Relaxed crystal structures

ErIr3B2 (P6/mmm), relaxed in PBE:
{"group": "P6/mmm", "cell": {"a": 5.445, "c": 3.145}, "sites": [["Er", "1a", 0, 0, 0], ["Ir", "3g", 0.5, 0, 0.5], ["B", "2c", "1/3", "2/3", 0]]}

ErIr4B4 (P42/n), relaxed in PBE:
{"group": "P4_2/n", "origin": 1, "cell": {"a": 7.614, "c": 3.981}, "sites": [["Er", "2b", 0, 0, 0.5], ["Ir", "8g", 0.1093, 0.3394, 0.1141], ["B", "8g", 0.2229, 0.3427, 0.6124]]}

ErIr4B4 (P2/c), relaxed in PBE:
{"group": "P2/n", "cell": {"a": 7.474, "b": 3.978, "c": 7.766, "beta": 91.17}, "sites": [["Er", "2e", 0.75, 0.3144, 0.75], ["Ir", "4g", 0.082, 0.8639, 0.8573], ["Ir", "4g", 0.6385, 0.6369, 0.0962], ["B", "4g", 0.0907, 0.3606, 0.967], ["B", "4g", 0.52, 0.1357, 0.0948]]}

LaIr3 (R-3m), relaxed in PBE:
{"group": "R-3m", "cell": {"a": 5.413, "c": 26.693}, "sites": [["La", "3a", 0, 0, 0], ["La", "6c", 0, 0, 0.1396], ["Ir", "3b", 0, 0, 0.5], ["Ir", "6c", 0, 0, 0.3315], ["Ir", "18h", 0.4976, 0.5024, 0.0801]]}

Er3Ir11B4 (P6/mmm), relaxed in PBE:
{"group": "P6/mmm", "cell": {"a": 5.449, "c": 10.396}, "sites": [["Er", "1a", 0, 0, 0], ["Er", "2e", 0, 0, 0.3431], ["Ir", "2c", "1/3", "2/3", 0], ["Ir", "3g", 0.5, 0, 0.5], ["Ir", "6i", 0.5, 0, 0.2098], ["B", "4h", "1/3", "2/3", 0.3526]]}

ErIr2B2 (Fddd), relaxed in PBE:
{"group": "Fddd", "origin": 1, "cell": {"a": 5.69, "b": 9.285, "c": 11.042}, "sites": [["Er", "8a", 0, 0, 0], ["Ir", "16g", 0, 0, 0.374], ["B", "16f", 0, 0.3193, 0]]}

Er2Ir5B4 (Fmmm), relaxed in PBE:
{"group": "Fmmm", "cell": {"a": 5.483, "b": 9.707, "c": 11.402}, "sites": [["Er", "8i", 0, 0, 0.1399], ["Ir", "4b", 0, 0, 0.5], ["Ir", "8e", 0.25, 0.25, 0], ["Ir", "8f", 0.25, 0.25, 0.25], ["B", "16m", 0, 0.346, 0.1341]]}

Er3Ir11B4 (Cmmm), relaxed in PBE:
{"group": "Cmmm", "cell": {"a": 5.38, "b": 9.459, "c": 10.468}, "sites": [["Er", "2a", 0, 0, 0], ["Er", "4k", 0, 0, 0.342], ["Ir", "2c", 0.5, 0, 0.5], ["Ir", "4f", 0.25, 0.25, 0.5], ["Ir", "4i", 0, 0.2971, 0], ["Ir", "4l", 0, 0.5, 0.182], ["Ir", "8m", 0.25, 0.25, 0.2184], ["B", "8n", 0, 0.3469, 0.3492]]}

Er2Ir6B (Cm), relaxed in PBE:
{"group": "Cm", "cell": {"a": 9.292, "b": 5.316, "c": 12.232, "beta": 104.46}, "sites": [["Er", "2a", 0, 0, 0], ["Er", "2a", 0.1015, 0, 0.3039], ["Er", "2a", 0.1886, 0, 0.5823], ["Er", "2a", 0.8946, 0, 0.6919], ["Ir", "2a", 0.3062, 0, -0.0023], ["Ir", "2a", 0.6927, 0, -0.0022], ["Ir", "2a", 0.5542, 0, 0.1638], ["Ir", "4b", 0.3144, 0.2497, 0.191], ["Ir", "2a", 0.6529, 0, 0.4559], ["Ir", "4b", 0.398, 0.249, 0.4423], ["Ir", "2a", 0.5227, 0, 0.6327], ["Ir", "2a", 0.4447, 0, 0.8305], ["Ir", "4b", 0.6878, 0.2513, 0.8095], ["B", "2a", 0.4547, 0, 0.3174], ["B", "2a", 0.7531, 0, 0.314]]}

ErIr4B4 (P42/nmc), relaxed in PBE:
{"group": "P4_2/nmc", "origin": 1, "cell": {"a": 5.389, "c": 7.446}, "sites": [["Er", "2b", 0, 0, 0.5], ["Ir", "8g", 0, 0.249, 0.1444], ["B", "8g", 0, 0.3276, 0.8463]]}

ErIr3B (Pm-3m), relaxed in PBE:
{"group": "Pm-3m", "cell": {"a": 4.206}, "sites": [["Er", "1a", 0, 0, 0], ["Ir", "3c", 0, 0.5, 0.5], ["B", "1b", 0.5, 0.5, 0.5]]}

Er2Ir6B (Fm-3m), relaxed in PBE:
{"group": "Fm-3m", "cell": {"a": 8.211}, "sites": [["Er", "8c", 0.25, 0.25, 0.25], ["Ir", "24e", 0.2586, 0, 0], ["B", "4a", 0, 0, 0]]}
